Relaxed point defects in VCr4 (I4/m)

Each is one defect in a periodic cell, named by the atoms that it adds and removes. Nearby atoms may have rearranged, and its site needn't be the most stable one. Unless it was free, the lattice is the bulk crystal's, which may come from another functional.

Cu in place of one V atom (Cr48CuV11, net moment 3.6 μB), relaxed in r2SCAN:
60
Lattice="6.6497 -6.6497 0 -6.6497 -6.6497 0 0 6.6497 -8.7774" pbc="T T T"
Cr 1.308 -4.017 -8.776
Cr -1.333 -2.657 -8.776
Cr -4.015 -1.302 -8.776
Cr 2.664 -1.334 -8.776
Cu -6.646 0.002 -8.776
Cr -2.656 1.338 -8.776
Cr 4.023 1.307 -8.776
Cr 1.341 2.662 -8.776
Cr -1.3 4.02 -8.776
Cr -0.667 -4.629 -7.292
V -3.321 -3.322 -7.313
V 3.329 -3.323 -7.314
Cr 0.666 -2.009 -7.317
Cr -2.007 -0.659 -7.317
Cr 4.636 -0.669 -7.292
Cr -4.628 0.673 -7.293
Cr 2.015 0.664 -7.317
Cr -0.657 2.013 -7.317
Cr 0.675 4.634 -7.292
V 0.004 0.003 -5.915
V 0.004 -6.647 -5.839
Cr -2.66 -5.327 -5.843
Cr 1.324 -3.983 -5.844
Cr -1.322 -2.657 -5.849
Cr 5.334 -2.663 -5.843
Cr -3.981 -1.318 -5.843
Cr 2.664 -1.324 -5.849
Cr -2.656 1.329 -5.849
Cr 1.33 2.663 -5.849
Cr 0.665 -8.645 -4.382
Cr -1.993 -7.308 -4.382
Cr 2.001 -5.987 -4.382
Cr -0.656 -4.65 -4.382
V -3.321 -3.322 -4.388
V 3.329 -3.322 -4.388
Cr 0.664 -1.994 -4.392
Cr -1.992 -0.657 -4.392
Cr 2.001 0.662 -4.393
Cr -0.655 1.999 -4.392
Cr -1.322 -9.307 -2.926
Cr 2.664 -7.974 -2.926
V 0.004 -6.647 -2.86
Cr -2.656 -5.321 -2.926
Cr 3.99 -5.326 -2.931
Cr -5.325 -3.983 -2.931
Cr 1.33 -3.987 -2.926
Cr -1.316 -2.662 -2.931
Cr 2.669 -1.318 -2.931
V 0.004 0.002 -2.932
Cr -0.667 -11.279 -1.482
Cr 0.666 -8.659 -1.458
Cr -2.008 -7.309 -1.458
Cr 4.636 -7.319 -1.481
Cr -4.627 -5.976 -1.481
Cr 2.016 -5.985 -1.458
Cr -0.658 -4.635 -1.458
V -3.321 -3.323 -1.46
V 3.329 -3.322 -1.461
Cr 0.675 -2.016 -1.482
V 0.004 -6.647 -0.003

Cu in place of one Cr atom (Cr47CuV12, net moment 3.5 μB), relaxed in r2SCAN:
60
Lattice="6.6497 -6.6497 0 -6.6497 -6.6497 0 0 6.6497 -8.7774" pbc="T T T"
V 0.017 -6.624 -8.776
Cu 1.314 -4.001 -8.776
Cr -1.299 -2.678 -8.776
Cr -3.975 -1.324 -8.776
Cr 2.657 -1.333 -8.776
V -0.001 0.008 -8.776
Cr -2.673 1.33 -8.776
Cr 3.985 1.315 -8.776
Cr 1.325 2.667 -8.776
Cr -1.328 3.992 -8.776
Cr -0.689 -4.654 -7.289
V -3.322 -3.323 -7.318
V 3.324 -3.323 -7.306
Cr 0.664 -1.977 -7.294
Cr -1.996 -0.661 -7.313
Cr 4.652 -0.664 -7.314
Cr -4.625 0.638 -7.286
Cr 2.005 0.665 -7.313
Cr -0.662 2.01 -7.313
Cr 0.666 4.653 -7.313
Cr 1.323 -3.986 -5.87
Cr -1.319 -2.658 -5.851
Cr 2.674 -1.325 -5.852
Cr -2.656 1.335 -5.85
V 0.005 -6.648 -5.838
Cr -2.663 -5.327 -5.846
Cr 5.343 -2.656 -5.841
Cr -3.979 -1.322 -5.845
V 0.004 0.008 -5.848
Cr 1.33 2.667 -5.845
Cr 0.671 -8.649 -4.385
Cr -1.997 -7.307 -4.386
Cr 2.009 -5.985 -4.385
Cr -0.656 -4.642 -4.387
V -3.319 -3.322 -4.391
V 3.331 -3.322 -4.383
Cr 0.671 -1.999 -4.39
Cr -1.997 -0.657 -4.388
Cr 2.009 0.665 -4.389
Cr -0.656 2.007 -4.388
Cr -1.319 -9.308 -2.923
Cr 2.674 -7.975 -2.923
V 0.004 -6.642 -2.927
Cr -2.656 -5.315 -2.924
Cr 3.986 -5.327 -2.928
Cr -5.326 -3.986 -2.904
Cr 1.33 -3.982 -2.93
Cr -1.307 -2.656 -2.933
Cr 2.671 -1.322 -2.929
V 0.005 0.002 -2.935
Cr -0.689 -11.304 -1.485
Cr 0.664 -8.627 -1.481
Cr -1.996 -7.311 -1.462
Cr 4.652 -7.314 -1.461
Cr -4.625 -6.012 -1.488
Cr 2.006 -5.984 -1.462
Cr -0.662 -4.639 -1.462
V -3.325 -3.323 -1.469
V 3.328 -3.323 -1.456
Cr 0.666 -1.997 -1.461
